Relaxed structures: P63/mmc Ti(10-10) on I-4 Ni3P(110)

6 cells of Ti(10-10) on 3 of Ni3P(110), with [1-210] along [1-13]; the film is strained by +2.9% and −3.5% in the plane and −0.3% along its normal. The learned potential PET-MAD placed the film on the substrate, for up to three pairs of terminations. DFT then relaxed up to 6 Å on each side of the interface, with the rest of the substrate held and the rest of the film rigid, and the same atoms of each slab alone.

The interface (Ni72P24Ti60), relaxed in r2SCAN+rVV10:
156
Lattice="6.4754 6.2539 0 -6.4754 6.2539 0 0 0 38.4" pbc="T T F"
Ni -5.281 5.364 7.626
Ni -0.964 5.364 7.626
Ni 3.353 5.364 7.626
Ni 0.021 2.955 7.67
Ni -2.138 9.209 7.67
Ni 2.179 9.209 7.67
P -3.13 4.735 7.797
P 1.187 4.735 7.797
P -0.972 10.989 7.797
Ni -3.214 6.916 7.906
Ni 1.103 6.916 7.906
Ni 5.42 6.916 7.906
P 1.118 1.2 8.22
P -1.04 7.455 8.22
P 3.276 7.455 8.22
Ni -2.061 3.033 8.701
Ni 2.256 3.033 8.701
Ni 0.097 9.287 8.701
Ni -2.15 5.585 9.694
Ni 2.167 5.586 9.694
Ni 0.008 11.839 9.694
Ni -4.333 4.324 9.753
Ni -0.016 4.324 9.753
Ni 4.301 4.324 9.753
Ni -0.011 1.933 10.057
Ni -2.169 8.187 10.057
Ni 2.148 8.187 10.057
Ni -4.331 6.961 10.185
Ni -0.014 6.961 10.185
Ni 4.303 6.961 10.185
Ni -2.116 3.341 11.086
Ni 2.201 3.341 11.086
Ni 0.042 9.594 11.086
P -3.323 5.221 11.417
P 0.994 5.221 11.417
P 5.311 5.221 11.417
P 1.157 1.642 11.948
P -1.001 7.896 11.948
P 3.316 7.896 11.948
Ni -5.475 5.622 11.995
Ni -1.158 5.622 11.995
Ni 3.159 5.622 11.995
Ni -0.021 3.453 12.314
Ni -2.18 9.707 12.314
Ni 2.137 9.707 12.314
Ni -0.979 1.045 12.372
Ni -3.137 7.299 12.372
Ni 1.18 7.299 12.372
Ni -2.167 2.821 13.688
Ni 2.166 2.823 13.695
Ni -3.148 5.223 13.677
Ni 1.204 5.21 13.665
Ni -0.037 9.086 13.687
Ni -1.032 11.491 13.709
P -0.992 4.625 14.05
Ni 3.156 6.925 14.046
Ni -5.501 6.926 14.063
Ni -1.194 6.926 14.072
P 1.132 10.899 14.064
P 3.321 4.649 14.154
P 0.989 7.34 14.606
P -3.316 7.318 14.664
P 5.315 7.317 14.663
Ni 0.056 2.925 14.935
Ni 2.195 9.214 14.918
Ni -2.128 9.189 15.002
Ni -4.318 5.594 15.819
Ni 0.032 5.573 15.782
Ni -2.195 4.337 15.91
Ni 4.247 5.681 15.945
Ni -0.103 10.578 15.928
Ni 2.133 4.328 15.965
Ni 2.139 7.004 16.348
Ni -0.075 8.181 16.299
Ni 4.291 8.234 16.316
Ni -4.323 8.23 16.364
Ni -0.026 0.707 16.464
Ni -2.099 6.903 16.493
Ni 0.055 3.241 17.283
Ni 2.231 9.544 17.26
Ni -2.251 9.766 17.339
P -1.077 5.2 17.625
P 1.052 11.399 17.619
Ni 1.181 5.489 18.046
P -3.041 7.876 18.167
Ni -2.203 3.469 18.338
Ni -3.342 5.616 18.342
Ni 5.446 5.566 18.285
Ni 3.475 7.028 18.305
P 1.325 7.828 18.31
Ni 0.034 9.57 18.333
Ni -5.326 7.171 18.547
P -0.965 1.637 18.557
Ni 1.96 3.2 18.804
P 3.297 4.934 18.817
Ni -0.782 7.101 18.777
Ti -0.252 4.112 19.857
Ti -1.75 9.426 19.884
Ti 0.875 11.357 20.197
Ti 1.676 6.357 20.324
Ti 3.627 8.505 20.353
Ti -3.59 7.276 20.459
Ti -2.921 4.691 20.806
Ti 4.524 5.993 20.761
Ti 0.811 8.758 20.806
Ti 0.235 1.66 20.885
Ti 2.458 3.956 21.09
Ti -1.1 6.709 21.202
Ti -4.814 6.186 22.635
Ti 2.755 7.281 22.635
Ti -0.621 10.437 22.593
Ti -1.505 3.189 22.667
Ti 0.486 5.142 22.686
Ti -2.583 8.458 22.739
Ti 2.161 9.871 23.293
Ti 1.174 2.576 23.437
Ti 5.47 6.839 23.44
Ti 3.241 4.771 23.533
Ti -2.182 5.793 23.543
Ti 0.073 7.816 23.483
Ti -0.493 4.199 25.22
Ti 1.666 6.284 25.22
Ti -3.731 7.326 25.22
Ti 3.824 8.369 25.22
Ti -1.572 9.411 25.22
Ti 0.586 11.496 25.22
Ti 0.048 1.598 26.001
Ti 2.206 3.683 26.001
Ti -3.19 4.725 26.001
Ti 4.365 5.767 26.001
Ti -1.032 6.81 26.001
Ti 1.127 8.894 26.001
Ti -1.573 3.153 27.739
Ti 0.586 5.238 27.739
Ti -4.81 6.28 27.739
Ti 2.744 7.322 27.739
Ti -2.652 8.365 27.739
Ti -0.493 10.449 27.739
Ti 1.129 2.635 28.492
Ti 3.287 4.72 28.492
Ti -2.109 5.762 28.492
Ti 5.445 6.805 28.492
Ti 0.049 7.847 28.492
Ti 2.208 9.931 28.492
Ti -0.496 4.191 30.14
Ti 1.663 6.276 30.14
Ti -3.733 7.318 30.14
Ti 3.821 8.361 30.14
Ti -1.575 9.403 30.14
Ti 0.583 11.488 30.14
Ti 0.047 1.589 30.904
Ti 2.206 3.673 30.904
Ti -3.191 4.716 30.904
Ti 4.364 5.758 30.904
Ti -1.032 6.8 30.904
Ti 1.127 8.885 30.904

The strained slab of P63/mmc Ti(10-10) alone (Ti60), relaxed in r2SCAN+rVV10:
60
Lattice="6.4754 6.2539 0 -6.4754 6.2539 0 0 0 24" pbc="T T F"
Ti -0.5 4.221 6.596
Ti 1.659 6.305 6.601
Ti -3.754 7.341 6.603
Ti 3.795 8.381 6.601
Ti -1.591 9.428 6.598
Ti 0.587 11.521 6.597
Ti 0.037 1.623 7.397
Ti 2.2 3.705 7.401
Ti -3.194 4.745 7.4
Ti 4.362 5.787 7.397
Ti -1.038 6.832 7.396
Ti 1.117 8.919 7.399
Ti -1.604 3.158 9.078
Ti 0.551 5.241 9.078
Ti -4.845 6.283 9.076
Ti 2.712 7.326 9.076
Ti -2.683 8.369 9.077
Ti -0.526 10.454 9.079
Ti 1.101 2.644 9.863
Ti 3.258 4.729 9.863
Ti -2.139 5.772 9.864
Ti 5.417 6.815 9.864
Ti 0.021 7.856 9.864
Ti 2.18 9.94 9.863
Ti -0.529 4.197 11.606
Ti 1.63 6.282 11.606
Ti -3.767 7.324 11.606
Ti 3.788 8.367 11.606
Ti -1.608 9.409 11.606
Ti 0.55 11.494 11.606
Ti 0.012 1.596 12.387
Ti 2.17 3.681 12.387
Ti -3.226 4.723 12.387
Ti 4.329 5.765 12.387
Ti -1.068 6.808 12.387
Ti 1.091 8.892 12.387
Ti -1.609 3.151 14.124
Ti 0.55 5.236 14.124
Ti -4.846 6.278 14.124
Ti 2.708 7.32 14.124
Ti -2.688 8.363 14.124
Ti -0.529 10.447 14.124
Ti 1.093 2.633 14.878
Ti 3.251 4.718 14.878
Ti -2.145 5.76 14.878
Ti 5.41 6.803 14.878
Ti 0.013 7.845 14.878
Ti 2.172 9.93 14.878
Ti -0.532 4.189 16.526
Ti 1.627 6.274 16.526
Ti -3.769 7.316 16.526
Ti 3.785 8.359 16.526
Ti -1.611 9.401 16.526
Ti 0.548 11.486 16.526
Ti 0.011 1.587 17.29
Ti 2.17 3.671 17.29
Ti -3.226 4.714 17.29
Ti 4.328 5.756 17.29
Ti -1.068 6.798 17.29
Ti 1.09 8.883 17.29
